Relaxed surfaces of GaGe2SbTi4O16 (Pmma)

Miller indices refer to the conventional cell with roughly a = 6.4 Å, b = 5.9 Å, c = 12.9 Å. A slab's termination, or an adsorbate's site, needn't be the most stable one. Unless it was free, the lattice is the bulk crystal's, which may come from another functional.

A (001) slab (2 Ga, 4 Ge, 32 O, 2 Sb and 8 Ti atoms), relaxed in r2SCAN+rVV10:
48
Lattice="5.9025 0 0 0 6.4375 0 0 0 26.8934" pbc="T T F"
O 0 4.828 7.344
O 2.951 4.828 7.335
Ti 1.479 4.828 8.39
Ti 4.423 4.828 8.39
O 1.539 0.41 8.529
O 4.364 0.41 8.529
O 1.539 2.808 8.529
O 4.364 2.808 8.529
Ga 0 1.609 8.717
Ge 2.951 1.609 8.79
O 0 4.828 9.893
O 2.951 4.828 9.857
O 0 1.609 10.667
O 2.951 1.609 10.654
Ge 0 4.828 11.679
Sb 2.951 4.828 11.745
Ti 1.426 1.609 11.891
Ti 4.476 1.609 11.891
O 1.419 3.573 11.854
O 4.484 3.573 11.854
O 1.419 6.084 11.854
O 4.484 6.084 11.854
O 0 1.609 13.191
O 2.951 1.609 13.156
O 0 4.828 13.703
O 2.951 4.828 13.738
O 1.419 0.354 15.039
O 4.484 0.354 15.039
O 1.419 2.865 15.039
O 4.484 2.865 15.039
Ti 1.426 4.828 15.003
Ti 4.476 4.828 15.003
Sb 2.951 1.609 15.148
Ge 0 1.609 15.215
O 0 4.828 16.226
O 2.951 4.828 16.239
O 0 1.609 17
O 2.951 1.609 17.036
Ge 2.951 4.828 18.103
Ga 0 4.828 18.177
O 1.539 3.629 18.364
O 4.364 3.629 18.364
O 1.539 6.027 18.364
O 4.364 6.027 18.364
Ti 1.479 1.609 18.504
Ti 4.423 1.609 18.504
O 0 1.609 19.549
O 2.951 1.609 19.559

A (001) slab (4 Ga, 8 Ge, 64 O, 4 Sb and 16 Ti atoms), relaxed in r2SCAN+rVV10 with the first 52 atoms held:
96
Lattice="5.9025 0 0 0 6.4375 0 0 0 39.7948" pbc="T T F"
O 2.951 1.609 13.113
O 0 1.609 13.159
O 0 4.828 13.734
O 2.951 4.828 13.781
O 1.421 0.359 15.034
O 4.481 0.359 15.034
O 1.421 2.86 15.034
O 4.481 2.86 15.034
Ge 0 1.609 15.073
Sb 2.951 1.609 15.067
Ti 1.442 4.828 15.099
Ti 4.46 4.828 15.099
O 0 4.828 16.267
O 2.951 4.828 16.264
O 0 1.609 16.941
O 2.951 1.609 16.987
Ti 1.463 1.609 18.319
Ti 4.44 1.609 18.319
O 1.537 3.584 18.262
O 4.366 3.584 18.262
Ga 0 4.828 18.314
Ge 2.951 4.828 18.332
O 1.537 6.072 18.262
O 4.366 6.072 18.262
O 0 1.609 19.494
O 2.951 1.609 19.543
O 0 4.828 20.301
O 2.951 4.828 20.251
O 1.537 0.365 21.532
O 4.366 0.365 21.532
Ga 0 1.609 21.48
Ge 2.951 1.609 21.463
O 1.537 2.854 21.532
O 4.366 2.854 21.532
Ti 1.463 4.828 21.476
Ti 4.44 4.828 21.476
O 2.951 4.828 22.808
O 0 4.828 22.854
O 0 1.609 23.528
O 2.951 1.609 23.531
Ti 1.442 1.609 24.696
Ti 4.46 1.609 24.696
Ge 0 4.828 24.722
Sb 2.951 4.828 24.728
O 1.421 3.578 24.76
O 4.481 3.578 24.76
O 1.421 6.078 24.76
O 4.481 6.078 24.76
O 2.951 1.609 26.014
O 0 1.609 26.061
O 0 4.828 26.635
O 2.951 4.828 26.682
O 0 4.828 7.392
O 2.951 4.828 7.383
Ti 1.478 4.828 8.438
Ti 4.424 4.828 8.438
O 1.538 0.412 8.52
O 4.364 0.412 8.52
O 1.538 2.806 8.52
O 4.364 2.806 8.52
Ga 0 1.609 8.688
Ge 2.951 1.609 8.759
O 2.951 4.828 9.903
O 0 4.828 9.952
O 0 1.609 10.64
O 2.951 1.609 10.626
Ti 1.432 1.609 11.841
Ti 4.47 1.609 11.841
Ge 0 4.828 11.761
Sb 2.951 4.828 11.8
O 1.424 3.563 11.877
O 4.478 3.563 11.877
O 1.424 6.093 11.877
O 4.478 6.093 11.877
O 1.424 0.344 27.918
O 4.478 0.344 27.918
O 1.424 2.874 27.918
O 4.478 2.874 27.918
Ge 0 1.609 28.033
Sb 2.951 1.609 27.994
Ti 1.432 4.828 27.954
Ti 4.47 4.828 27.954
O 0 4.828 29.155
O 2.951 4.828 29.169
O 0 1.609 29.843
O 2.951 1.609 29.892
Ge 2.951 4.828 31.036
Ga 0 4.828 31.107
O 1.538 3.631 31.275
O 4.364 3.631 31.275
O 1.538 6.025 31.275
O 4.364 6.025 31.275
Ti 1.478 1.609 31.357
Ti 4.424 1.609 31.357
O 0 1.609 32.403
O 2.951 1.609 32.412
